Relaxed surfaces of AgRhSb2Mg2 (I-42d)

Miller indices refer to the conventional cell with roughly a = 6.4 Å, c = 12.7 Å. A slab's termination, or an adsorbate's site, needn't be the most stable one. Unless it was free, the lattice is the bulk crystal's, which may come from another functional.

A (110) slab with H added as an adsorbate (4 Ag, 1 H, 8 Mg, 4 Rh and 8 Sb atoms), relaxed in RPBE with the first 12 atoms held:
25
Lattice="7.8685 0 0 -2.456 7.4753 0 0 0 21.5221" pbc="T T F"
Sb 2.938 6.649 5.605
Ag 2.483 3.858 5.812
Mg 2.448 0.938 6.237
Sb -0.09 2.647 6.153
Rh 7.743 0.056 6.44
Mg 5.184 4.808 6.389
Ag 1.749 7.343 8.109
Sb 4.096 2.853 8.382
Rh -1.155 3.731 8.366
Mg 1.456 4.525 8.364
Sb -1.105 6.448 8.358
Mg 6.722 1 8.614
Mg 2.87 0.937 10.569
Rh 2.77 3.713 10.608
Mg 5.369 4.54 10.61
Sb 0.186 2.895 10.651
Sb 2.901 6.466 10.671
Ag -2.169 7.374 10.844
Rh 4.147 0.033 12.819
Sb 3.931 2.659 12.818
Mg 1.464 4.814 12.753
Mg 6.655 0.917 12.954
Ag 6.504 3.994 13.094
Sb -0.907 6.793 13.327
H 2.323 6.297 13.778

A (112) slab (4 Ag, 8 Mg, 4 Rh and 8 Sb atoms), relaxed in RPBE with the first 12 atoms held:
24
Lattice="7.8685 0 0 0 9.229 0 0 0 20.1315" pbc="T T F"
Ag 0 0 8.216
Ag 3.934 2.307 8.216
Rh 0 4.615 8.216
Rh 3.934 6.922 8.216
Mg 5.257 4.669 9.106
Mg 1.322 6.868 9.106
Mg 1.259 2.361 9.194
Mg 5.193 9.175 9.194
Sb 7.865 4.514 10.938
Sb 3.93 7.022 10.938
Sb 7.747 0.1 11.1
Sb 3.813 2.207 11.1
Sb 6.635 2.452 7.325
Sb 2.7 9.085 7.325
Sb 2.562 4.762 7.409
Sb 6.497 6.774 7.409
Rh 5.157 0.025 11.822
Rh 1.223 2.282 11.822
Ag 5.179 4.64 12.067
Ag 1.244 6.897 12.067
Mg 2.563 0.048 12.665
Mg 6.497 2.259 12.665
Mg 2.488 4.478 12.717
Mg 6.422 7.059 12.717

A (112) slab (4 Ag, 8 Mg, 4 Rh and 8 Sb atoms), relaxed in RPBE with the first 12 atoms held:
24
Lattice="7.8685 0 0 0 9.229 0 0 0 20.1315" pbc="T T F"
Sb 6.635 2.452 6.075
Sb 2.7 9.085 6.075
Sb 2.562 4.762 6.159
Sb 6.497 6.774 6.159
Ag 0 0 6.966
Ag 3.934 2.307 6.966
Rh 0 4.615 6.966
Rh 3.934 6.922 6.966
Mg 1.259 2.361 7.944
Mg 5.257 4.669 7.856
Mg 1.322 6.868 7.856
Mg 5.193 9.175 7.944
Sb 0.014 4.526 9.704
Sb 3.948 7.011 9.704
Sb 7.817 0.047 9.998
Sb 3.883 2.261 9.998
Rh 5.196 0.018 10.59
Rh 1.262 2.289 10.59
Ag 5.214 4.658 10.858
Ag 1.28 6.879 10.858
Mg 2.618 0.046 11.436
Mg 6.552 2.262 11.436
Mg 2.505 4.485 11.516
Mg 6.439 7.051 11.516

A (112) slab (4 Ag, 8 Mg, 4 Rh and 8 Sb atoms), relaxed in RPBE with the first 12 atoms held:
24
Lattice="7.8685 0 0 0 9.229 0 0 0 20.1315" pbc="T T F"
Mg 2.563 0.048 6.216
Mg 6.497 2.259 6.216
Mg 2.488 4.478 6.164
Mg 6.422 7.059 6.164
Ag 5.179 4.64 6.814
Ag 1.244 6.897 6.814
Rh 5.157 0.025 7.06
Rh 1.223 2.282 7.06
Sb 7.747 0.1 7.782
Sb 3.813 2.207 7.782
Sb 7.865 4.514 7.944
Sb 3.93 7.022 7.944
Mg 5.13 0.068 9.818
Mg 1.196 2.239 9.818
Mg 5.031 4.458 9.797
Mg 1.097 7.078 9.797
Rh 7.731 4.655 10.549
Rh 3.797 6.881 10.549
Ag 7.708 0.041 11.117
Ag 3.774 2.266 11.117
Sb 2.378 4.799 11.434
Sb 6.312 6.737 11.434
Sb 6.55 2.547 11.692
Sb 2.616 8.989 11.692

A (112) slab with H added as an adsorbate (4 Ag, 1 H, 8 Mg, 4 Rh and 8 Sb atoms), relaxed in RPBE with the first 12 atoms held:
25
Lattice="7.8685 0 0 0 9.229 0 0 0 20.1315" pbc="T T F"
Sb 6.635 2.452 6.075
Sb 2.7 9.085 6.075
Sb 2.562 4.762 6.159
Sb 6.497 6.774 6.159
Ag 0 0 6.966
Ag 3.934 2.307 6.966
Rh 0 4.615 6.966
Rh 3.934 6.922 6.966
Mg 1.259 2.361 7.944
Mg 5.257 4.669 7.856
Mg 1.322 6.868 7.856
Mg 5.193 9.175 7.944
Sb 0.021 4.536 9.702
Sb 3.944 7.014 9.668
Sb 3.882 2.279 9.94
Sb 7.802 0.068 9.969
Rh 1.272 2.283 10.578
Rh 5.195 0.039 10.75
Ag 5.242 4.681 10.836
Ag 1.265 6.917 10.825
Mg 2.655 0.065 11.501
Mg 6.559 2.268 11.474
Mg 2.518 4.508 11.464
Mg 6.406 7.102 11.601
H 4.626 8.852 12.276

A (112) slab with H added as an adsorbate (4 Ag, 1 H, 8 Mg, 4 Rh and 8 Sb atoms), relaxed in RPBE with the first 12 atoms held:
25
Lattice="7.8685 0 0 0 9.229 0 0 0 20.1315" pbc="T T F"
Sb 6.635 2.452 6.075
Sb 2.7 9.085 6.075
Sb 2.562 4.762 6.159
Sb 6.497 6.774 6.159
Ag 0 0 6.966
Ag 3.934 2.307 6.966
Rh 0 4.615 6.966
Rh 3.934 6.922 6.966
Mg 1.259 2.361 7.944
Mg 5.257 4.669 7.856
Mg 1.322 6.868 7.856
Mg 5.193 9.175 7.944
Sb 7.834 4.496 9.673
Sb 3.923 6.989 9.686
Sb 3.851 2.238 10.019
Sb 7.783 9.214 10.001
Rh 1.222 2.244 10.585
Rh 5.179 9.212 10.59
Ag 1.231 6.852 10.818
Ag 5.179 4.617 10.933
Mg 6.542 2.212 11.387
Mg 2.431 4.479 11.415
Mg 2.602 9.222 11.429
Mg 6.374 7.02 11.608
H 5.671 5.419 12.487

A (112) slab with H added as an adsorbate (4 Ag, 1 H, 8 Mg, 4 Rh and 8 Sb atoms), relaxed in RPBE with the first 12 atoms held:
25
Lattice="7.8685 0 0 0 9.229 0 0 0 20.1315" pbc="T T F"
Mg 2.563 0.048 6.216
Mg 6.497 2.259 6.216
Mg 2.488 4.478 6.164
Mg 6.422 7.059 6.164
Ag 5.179 4.64 6.814
Ag 1.244 6.897 6.814
Rh 5.157 0.025 7.06
Rh 1.223 2.282 7.06
Sb 7.747 0.1 7.782
Sb 3.813 2.207 7.782
Sb 7.865 4.514 7.944
Sb 3.93 7.022 7.944
Mg 5.132 0.025 9.825
Mg 1.196 2.226 9.801
Mg 5.086 4.52 9.807
Mg 1.199 7.061 9.809
Rh 7.781 4.642 10.545
Rh 3.85 6.877 10.729
Ag 3.816 2.266 11.004
Ag 7.718 0.038 11.06
Sb 2.399 4.742 11.434
Sb 6.432 6.731 11.471
Sb 6.56 2.532 11.67
Sb 2.593 9.064 11.716
H 3.966 6.843 12.316
